Relaxed structures: amorphous Ge35Te50S15

A learned potential made each cell by melting and quenching, and DFT then relaxed it at 0 K.

A cell of the glass, with its volume free (35 Ge, 15 S and 50 Te atoms), relaxed in r2SCAN+rVV10:
100
Lattice="14.6235 0 0 0 14.6235 0 0 0 14.6235" pbc="T T T"
Ge 10.323 8.291 0.125
S 12.526 13.454 0.077
Ge 13.157 0.957 0.181
Ge 6.237 1.738 0.371
Ge 2.929 10.597 0.431
S 8.417 9.525 0.584
Ge 14.291 12.24 0.731
Ge 13.613 9.759 1.091
Te 4.385 12.725 1.437
Te 12.295 4.57 1.502
Ge 7.532 5.737 1.67
Te 0.317 1.421 2.008
Te 5.409 7.588 1.977
Te 8.471 13.449 2.284
Ge 8.842 10.896 2.359
Te 9.065 2.474 2.454
Ge 11.097 7.837 2.475
Te 13.368 6.767 3.012
Te 11.479 10.429 2.962
Te 2.076 4.648 3.147
Te 0.51 13.085 3.073
Te 6.18 3.972 3.418
Te 11.186 0.885 3.614
Ge 4.362 5.83 3.638
Te 2.869 9.342 3.622
Ge 6.291 14.6 3.662
Ge 10.529 4.256 3.829
Te 9.133 6.629 3.797
Ge 13.257 2.686 3.909
Te 0.298 10.329 4.042
Te 7.536 9.808 4.321
S 5.048 12.861 4.717
S 7.591 1.026 5.495
S 3.333 1.508 5.493
Te 13.649 0.412 5.56
Te 0.916 4.627 5.667
S 4.549 6.547 5.756
Ge 9.749 0.272 5.979
Ge 3.468 8.529 6.073
Ge 6.251 2.981 6.169
Ge 9.569 4.065 6.161
Te 8.428 11.751 6.178
Te 12.141 11.885 6.334
Te 2.099 12.352 6.383
S 10.869 5.919 6.619
Te 11.197 9.253 6.73
Ge 5.873 12.161 6.656
Ge 2.533 2.981 7.015
Ge 3.241 14.575 7.15
S 10.335 2.193 7.434
S 7.717 4.301 7.359
Te 7.21 8.139 7.45
Ge 5.207 9.82 7.369
Ge 12.576 1.719 7.514
Te 1.327 8.107 7.506
Ge 9.014 9.974 8.275
Te 5.523 14.143 8.321
Te 13.744 3.837 8.53
Te 4.35 4.291 8.476
Ge 11.725 5.625 8.621
Te 1.576 1.239 8.725
Ge 11.519 12.958 8.663
Te 0.762 12.227 8.779
Te 8.974 13.605 8.938
S 12.717 0.183 9.159
Te 12.687 8.01 9.192
Ge 1.937 9.947 9.282
Te 4.451 10.106 9.818
S 10.31 4.886 10.132
Ge 2.3 4.663 10.525
Te 6.789 6.103 10.686
Ge 9.397 6.946 10.841
Te 11.87 11.505 10.792
Te 14.162 6.154 10.864
Te 8.217 1.901 11.052
Te 4.266 2.727 11.08
S 3.317 6.712 11.084
Ge 9.326 12.1 11.154
S 0.948 9.649 11.299
Te 7.691 10.116 11.388
Te 11.749 1.911 11.74
Ge 6.634 3.832 11.872
Ge 1.439 7.566 11.917
Te 5.275 13.268 11.944
Te 14.407 1.644 12.553
Ge 7.114 0.385 12.919
Te 1.473 12.481 13.323
Te 12.077 9.622 13.426
Te 12.891 5.471 13.499
Te 9.563 6.161 13.524
S 4.436 9.739 13.483
Te 9.048 13.291 13.475
Ge 6.621 11.356 13.613
Te 0.836 4.319 13.69
Ge 4.43 7.378 13.816
Ge 3.624 13.862 13.933
Te 3.626 1.841 14.055
S 6.615 3.854 14.116
Te 10.833 2.234 14.433
Te 1.682 7.258 14.508

A cell of the glass, with its volume free (35 Ge, 15 S and 50 Te atoms), relaxed in r2SCAN+rVV10:
100
Lattice="14.7465 0 0 0 14.7465 0 0 0 14.7465" pbc="T T T"
Te 9.891 14.709 0.111
Ge 12.015 8.135 0.426
Ge 3.457 1.035 0.578
Te 5.115 10.918 0.98
Te 0.67 2.095 1.323
S 2.825 13.669 1.351
Ge 0.673 14.197 1.387
Te 12.999 5.116 1.557
Ge 7.611 11.619 1.559
Ge 13.424 11.869 1.861
Te 7.609 7.969 2.004
Te 0.098 9.655 1.952
Te 10.854 11.249 2.102
Ge 6.221 5.54 2.322
Ge 9.12 0.328 2.563
S 8.444 2.417 2.598
Te 4.66 2.429 2.695
Ge 10.306 7.731 2.71
Te 3.927 6.71 3.102
Te 10.725 4.922 3.214
S 14.359 13.423 3.207
Te 6.882 13.713 3.166
S 10.78 14.59 4.038
Te 0.798 2.474 4.063
Te 6.183 9.04 4.215
Ge 6.964 2.254 4.408
Ge 14.465 9.26 4.513
Ge 3.179 1.551 4.616
Te 7.393 4.972 4.719
Te 2.249 9.943 4.665
S 3.117 14.034 4.8
S 10.389 8.106 5.041
S 12.943 10.677 5.288
Ge 11.581 6.252 5.371
Te 14.177 6.799 5.41
Te 8.249 10.395 5.467
Ge 7.778 12.939 5.529
Te 3.558 6.266 5.802
Te 12.669 2.003 5.904
Ge 9.763 14.385 6.046
S 0.155 13.404 6.411
S 6.137 13.914 6.697
Te 4.35 2.443 6.754
Te 3.658 8.986 6.836
Ge 2.308 13.827 6.875
Te 8.595 1.785 7.039
Ge 5.894 5.269 6.973
Ge 12.284 9.423 7.144
Te 14.552 3.607 7.402
Ge 10.912 2.883 7.519
S 10.598 11.223 7.537
Te 10.564 5.462 7.654
Ge 11.342 13.417 7.841
Te 7.122 7.46 7.866
Te 3.279 11.893 8.348
Ge 13.814 13.075 8.321
Te 2.638 1.082 8.507
Ge 5.71 12.971 8.705
Te 14.277 10.525 8.866
Ge 0.585 7.419 9.229
Te 6.845 10.692 9.195
Te 1.748 5.015 9.264
Ge 13.997 2.258 9.6
Ge 9.41 11.192 9.579
Te 5.302 4.327 9.926
Te 11.424 2.064 9.973
Te 6.368 0.328 10.11
Ge 7.081 6.225 10.137
Te 10.172 13.654 10.172
Te 0.119 14.526 10.239
S 4.05 8.677 10.452
Te 10.288 9.027 10.674
Te 9.378 5.114 10.798
Te 13.325 7.115 11.076
Ge 2.059 7.884 11.19
Ge 13.124 9.865 11.389
Te 0.129 3.702 11.584
S 7.094 7.539 12
Te 3.537 12.541 12.108
Ge 4.881 0.031 12.221
Te 3.007 1.953 12.19
Te 8.317 2.936 12.188
Ge 4.463 4.21 12.419
Ge 5.212 8.736 12.354
Te 7.746 12.026 12.453
Ge 2.947 6.221 12.865
Te 1.014 9.643 12.892
Ge 5.437 11.073 13.172
Te 13.224 1.894 13.271
Ge 9.152 8.948 13.328
Ge 14.147 7.632 13.619
Te 6.612 4.069 14.002
S 10.264 7.045 14.085
S 4.228 7.655 14.066
Te 11.27 10.72 14.123
S 5.96 0.263 14.225
Te 11.637 3.944 14.167
Te 13.972 12.978 14.318
Te 1.056 5.785 14.615
Ge 7.629 13.446 14.595

A cell of the glass, with its volume free (35 Ge, 15 S and 50 Te atoms), relaxed in r2SCAN+rVV10:
100
Lattice="14.6647 0 0 0 14.6647 0 0 0 14.6647" pbc="T T T"
Te 0.672 0.616 0.219
S 1.162 11.275 0.3
Ge 3.166 5.359 0.44
S 2.608 7.521 0.428
Ge 2.459 13.172 0.366
Ge 12.268 2.541 0.794
S 5.341 5.256 0.943
Te 3.655 1.458 0.999
Ge 12.571 6.626 1.146
Te 10.014 4.105 1.465
Te 8.044 8.375 1.755
S 1.755 4.405 1.929
Te 6.361 1.797 2.05
Te 10.059 0.471 2.19
Te 13.967 8.539 2.198
Ge 1.795 7.729 2.55
Ge 1.04 0.975 2.884
Ge 5.399 4.056 2.856
Ge 5.694 7.704 2.997
Te 13.663 2.86 3.233
Te 11.259 5.847 3.194
Te 2.706 10.117 3.172
Te 7.396 11.925 3.176
Ge 8.79 2.551 3.458
Ge 3.087 4.299 3.769
Ge 9.592 13.293 3.875
Te 14.314 13.558 3.877
Te 11.289 11.293 4.004
Te 3.816 13.343 4.055
Te 7.134 5.512 4.208
Ge 8.523 9.6 4.171
Te 2.703 6.623 4.85
Ge 5.611 11.611 5.139
Te 12.257 1.455 5.19
Ge 1.578 12.903 5.445
Te 5.988 9.022 5.465
Ge 1.6 10.421 5.539
S 6.721 1.409 5.648
Te 3.293 2.416 5.55
Te 10.262 3.302 5.678
Te 14.003 9.098 5.785
S 9.582 13.997 6.005
Ge 4.818 0.117 6.501
Ge 10.795 12.161 6.471
Te 14.077 5.021 6.65
Te 10.634 7.127 6.857
Te 0.981 1.871 7.182
Te 6.865 5.217 7.262
Ge 6.855 2.568 7.513
Te 5.947 12.504 7.5
Te 3.068 9.86 7.649
Te 9.052 10.749 7.739
Te 13.02 12.726 7.689
Te 1.889 13.977 7.83
Te 3.443 5.377 7.982
Ge 13.185 10.155 8.043
Ge 10.941 9.146 8.444
Ge 1 5.992 8.526
Te 12.681 1.519 8.784
Ge 12.828 4.172 8.791
Te 4.821 1.692 8.998
Te 8.853 1.898 9.023
Ge 1.349 8.447 8.999
Te 10.518 5.401 9.077
Ge 4.928 7.471 9.241
S 14.375 9.685 9.861
Te 6.23 5.145 10.265
Te 7.51 13.043 10.314
Ge 6.9 0.908 10.432
Te 14.646 4.717 10.596
Te 6.751 9.531 10.719
Te 10.299 8.432 10.899
S 3.79 12.304 10.853
S 11.216 12.2 11.045
Te 2.946 8.104 11.145
S 2.758 0.84 11.636
Te 12.788 1.375 11.647
S 0.415 12.772 11.602
Ge 4.503 10.381 11.653
Te 10.215 4.256 12.123
Te 7.983 5.92 12.305
Ge 12.118 6.335 12.34
Ge 10.756 10.545 12.523
Ge 2.474 13.357 12.459
Ge 11.397 13.931 12.465
Te 3.004 4.468 12.666
Ge 7.892 13.091 12.847
Te 6.556 1.81 12.905
S 13.644 9.568 12.945
S 9.407 0.094 13.14
Ge 3.913 2.052 13.143
Ge 14.374 11.632 13.362
Ge 7.32 9.266 13.611
S 8.759 11.22 13.774
Te 5.691 13.545 14.152
S 11.105 7.483 14.278
Te 5.023 10.655 14.297
Te 13.659 4.723 14.402
Ge 12.005 9.814 14.602
Te 12.437 12.933 14.636

A cell of the glass, with its volume free (35 Ge, 15 S and 50 Te atoms), relaxed in r2SCAN+rVV10:
100
Lattice="14.7821 0 0 0 14.7821 0 0 0 14.7821" pbc="T T T"
Ge 10.959 7.268 0.135
Te 7.549 0.339 0.294
Ge 10.017 1.546 0.297
Te 12.279 9.693 0.492
S 4.51 13.132 0.539
Ge 9.663 10.132 1.074
Te 11.906 5.095 1.284
Te 3.27 6.529 1.335
Te 0.518 7.158 1.396
Ge 3.836 9.09 1.38
Te 4.37 2.151 1.549
S 9.286 7.954 1.511
Te 13.216 1.981 1.94
Te 6.521 5.668 2.027
Te 0.962 14.631 2.073
Te 1.826 10.521 2.224
Ge 2.955 12.885 2.17
S 5.795 9.541 2.396
Te 9.028 11.715 3.043
Te 13.257 12.297 3.028
Ge 2.438 1.69 3.204
Ge 5.334 3.737 3.366
Te 1.097 3.88 3.615
Te 8.938 3.135 3.677
Te 4.78 13.532 3.938
Ge 11.237 11.134 4.315
Ge 12.557 1.529 4.438
Ge 7.403 6.584 4.376
Ge 5.78 8.585 4.481
Ge 3.412 4.818 4.557
Te 9.897 5.653 4.656
Te 11.742 8.546 4.671
Te 3.486 7.423 5.066
Te 8.047 14.314 5.192
Ge 10.097 1.25 5.251
Te 3.548 0.738 5.387
Ge 6.684 2.811 5.365
Ge 14.047 12.997 5.381
S 14.123 0.424 5.679
Te 14.089 6.566 5.739
S 12.743 3.338 5.768
S 6.46 5.206 5.964
Te 0.701 9.353 6.132
Te 5.588 10.74 6.053
Te 1.387 12.144 6.528
S 3.378 3.936 6.65
Ge 1.088 4.198 6.846
Ge 12.967 9.592 6.759
Te 11.925 12.155 6.757
Te 9.385 2.603 7.384
Te 8.668 8.076 7.57
Ge 12.691 2.091 7.787
Ge 7.913 13.671 7.756
Ge 7.194 10.132 8.011
Ge 6.867 6.207 8.095
S 8.864 11.664 8.077
Te 5.294 13.49 8.165
Ge 13.689 6.342 8.313
Te 0.64 1.978 8.445
Te 4.524 7.25 8.584
S 1.1 5.902 8.841
Te 11.985 4.509 9.145
Te 12.532 8.546 9.11
Te 9.417 0.514 9.178
Te 14.655 13.22 9.494
Te 7.243 4.068 9.649
S 3.061 10.8 10.033
S 6.479 10.176 10.157
Ge 5.042 11.866 10.196
S 3.6 3.968 10.354
Te 5.99 1.435 10.824
Ge 1.5 4.858 10.883
Ge 4.496 6.074 10.879
Ge 1.331 11.77 11.126
Te 0.237 2.512 11.319
Te 11.112 11.048 11.299
S 8.487 13.638 11.476
Te 13.126 14.558 11.492
Ge 12.563 3.834 11.748
Ge 6.605 5.409 11.878
S 5.403 12.891 12.138
Te 0.213 9.677 12.175
Ge 3.98 2.506 12.337
Te 13.524 6.332 12.342
Te 2.426 6.835 12.292
Te 10.279 7.037 12.388
Te 9.778 2.442 12.496
Ge 7.815 0.765 12.573
Te 7.599 7.687 12.623
S 1.923 13.136 12.81
Ge 9.71 12.469 12.933
Ge 13.033 11.155 13.043
Ge 3.806 12.104 13.492
Te 4.186 9.538 13.602
Te 5.678 3.995 13.797
Ge 13.735 13.466 13.907
Te 7.961 10.914 14.077
Te 0.401 3.028 14.401
Ge 14.121 5.351 14.697
Te 11.157 13.728 14.759

A cell of the glass, with its volume free (35 Ge, 15 S and 50 Te atoms), relaxed in r2SCAN+rVV10:
100
Lattice="14.7924 0 0 0 14.7924 0 0 0 14.7924" pbc="T T T"
Ge 12.143 5.44 0.109
Te 10.825 7.697 0.195
Ge 12.852 11.17 0.164
Ge 4.545 6.794 0.271
S 6.265 10.712 0.562
S 7.627 13.963 0.718
S 12.958 1.721 1.035
Te 8.932 2.448 1
Te 10.57 11.67 1.351
Te 4.795 1.978 1.717
Te 6.834 5.993 1.722
S 13.772 9.885 1.782
Ge 2.483 3.081 1.988
Te 13.733 5.472 2.224
Ge 11.469 0.407 2.39
Te 2.737 5.66 2.45
S 3.537 9.898 2.589
Ge 5.47 11.056 2.598
Ge 13.594 2.906 2.785
Te 10.353 7.807 2.904
Ge 11.817 9.976 2.922
S 13.204 13.817 3.275
Ge 5.115 5.341 3.504
Te 1.042 1.942 3.847
S 6.961 10.004 3.949
Te 5.514 13.333 3.972
Te 11.684 2.328 4.428
Te 1.444 12.782 4.36
Te 9.446 13.288 4.407
Ge 2.582 10.508 4.546
Ge 12.025 13.061 4.98
Te 5.159 3.263 5.077
Te 4.981 7.473 5.095
Te 0.949 8.658 5.397
Te 12.333 10.507 5.406
Ge 5.985 11.289 5.501
Te 12.563 6.08 5.594
Te 9.13 3.898 6.066
Ge 13.865 1.544 6.224
Te 9.082 8.163 6.258
S 4.053 10.441 6.301
Te 1.875 4.708 6.461
Ge 2.746 7.139 6.527
Ge 2.986 13.278 6.555
Ge 9.482 1.312 6.817
Ge 8.443 13.081 6.836
Ge 6.743 4.276 6.897
Ge 6.859 6.803 6.979
Te 12.737 14.148 7.245
Te 6.936 0.337 7.26
Ge 14.245 5.144 7.383
S 7.133 11.317 7.375
Te 1.929 0.968 7.472
Ge 10.989 6.859 7.521
Te 1.055 11.885 8.093
Te 13.193 3.019 8.379
Ge 3.527 7.827 8.84
Te 10.252 12.703 8.807
Te 9.272 5.37 9.003
S 9.958 1.601 9.14
Te 6.113 8.144 9.115
Te 12.306 8.448 9.13
Te 6.179 3.299 9.205
Te 14.601 6.885 9.292
Ge 1.481 14.123 9.366
Te 9.192 10.247 9.948
Te 2.012 9.781 10.149
Ge 8.639 14.632 10.198
S 3.202 6.244 10.348
Ge 8.672 3.063 10.518
S 14.6 14.733 10.741
Te 3.672 13.813 10.811
Te 12.913 11.565 10.898
Te 2.24 3.122 11.107
Ge 5.446 6.005 11.232
Te 9.508 6.97 11.395
Ge 2.258 11.865 11.807
Te 6.788 12.189 11.954
Ge 14.78 12.88 12.048
Te 11.745 2.737 12.226
Ge 3.061 8.767 12.441
Te 6.26 1.437 12.489
Te 10.252 14.737 12.532
Te 13.212 5.26 12.555
Te 9.166 10.773 12.634
Te 5.622 8.311 12.777
Te 12.498 9.614 12.834
Ge 1.914 1.156 12.935
Ge 2.417 4.768 13.113
Te 8.345 5.209 13.147
S 2.716 10.697 13.638
S 4.581 4.842 13.653
Te 1.424 7.12 13.718
Ge 8.242 0.714 13.995
Ge 4.212 1.007 14.124
Ge 10.38 3.845 14.17
Ge 6.128 12.733 14.387
Te 14.258 13.336 14.538
Te 0.982 3.151 14.621
S 4.103 13.554 14.665

A cell of the glass, with its volume free (35 Ge, 15 S and 50 Te atoms), relaxed in r2SCAN+rVV10:
100
Lattice="14.6917 0 0 0 14.6917 0 0 0 14.6917" pbc="T T T"
Ge 11.769 5.622 0.13
Te 10.334 13.032 0.106
Ge 1.139 12.575 0.157
Te 11.401 3.037 0.463
Te 1.804 0.467 0.667
S 9.763 6.427 0.703
Te 7.431 2.093 1.339
Ge 0.209 4.748 1.291
S 11.795 9.55 1.339
Ge 5.897 4.308 1.44
S 13.374 6.371 1.49
Ge 6.507 7.875 1.8
Ge 3.053 9.694 1.775
S 2.977 11.984 1.782
S 0.929 8.953 1.862
Ge 10.189 8.178 2.052
Ge 5.347 0.468 2.203
Te 6.662 12.815 2.199
Te 14.016 12.785 2.256
Te 13.923 2.582 2.441
Te 3.624 3.334 2.398
Te 2.335 5.805 2.447
S 8.251 9.24 2.405
S 6.884 5.818 2.792
Te 10.421 14.635 3.222
Te 4.663 8.719 3.515
Ge 1.54 12.51 3.535
Ge 8.705 1.859 3.644
Ge 0.314 9.301 4.021
Te 9.984 4.178 4.06
Te 11.183 7.428 4.331
Ge 12.391 3.225 4.524
Te 2.844 14.553 4.647
Ge 12.656 9.473 4.955
S 1.663 10.82 4.991
Ge 11.734 0.969 5.224
Te 0.577 7.067 5.345
Te 11.288 11.661 5.267
Ge 7.899 13.352 5.395
Te 6.964 1.253 5.507
Te 5.576 11.905 5.452
Te 0.766 1.806 5.928
Te 13.767 14.222 5.977
Te 4.544 4.012 6.063
Te 13.671 3.942 6.648
Te 7.946 8.978 6.559
Te 6.65 5.675 6.715
Ge 3.974 13.431 6.779
Ge 8.87 3.471 6.899
S 10.478 1.269 7.074
Te 13.599 8.452 7.176
Ge 9.649 10.875 7.229
Te 3.213 8.397 7.442
Te 10.687 5.587 7.777
S 2.248 12.493 7.844
Te 2.683 4.463 8.047
Te 8.36 12.94 8.047
Te 4.966 0.603 8.296
Ge 9.298 7.739 8.422
Ge 12.198 0.624 8.631
Te 5.044 9.732 9.006
Te 10.921 9.691 9.181
Ge 6.608 5.013 9.286
Te 8.077 2.845 9.603
Ge 3.156 11.404 9.61
Ge 1.967 7.762 9.684
Te 14.657 6.005 9.83
Te 14.593 13.32 9.987
Te 12.273 3.051 10.07
Ge 4.292 4.41 10.121
Te 0.858 1.186 10.173
Ge 3.411 0.607 10.432
Ge 10.036 4.668 10.398
Te 7.773 7.04 10.484
Te 1.193 10.05 10.641
Te 10.543 14.033 10.713
Ge 6.567 13.248 11.122
Te 3.859 6.788 11.26
S 6.983 10.996 11.377
Te 3.667 12.971 11.686
Ge 12.84 13.352 11.946
Ge 11.236 1.578 11.979
Te 4.481 2.498 11.999
Ge 14.31 6.096 12.44
S 12.073 6.253 12.679
Te 13.132 10.91 12.8
Te 9.417 3.049 13.115
S 9.504 9.397 13.171
S 7.166 14.25 13.161
S 0.615 7.83 13.326
Te 0.725 3.968 13.504
Ge 7.444 10.36 13.51
Te 13.071 0.71 13.623
Te 5.898 5.177 13.747
Ge 2.592 6.608 13.821
Ge 6.237 8.089 13.962
Te 3.814 9.261 13.994
Ge 10.98 10.637 14.224
Te 4.39 0.266 14.34
Ge 7.78 12.612 14.563
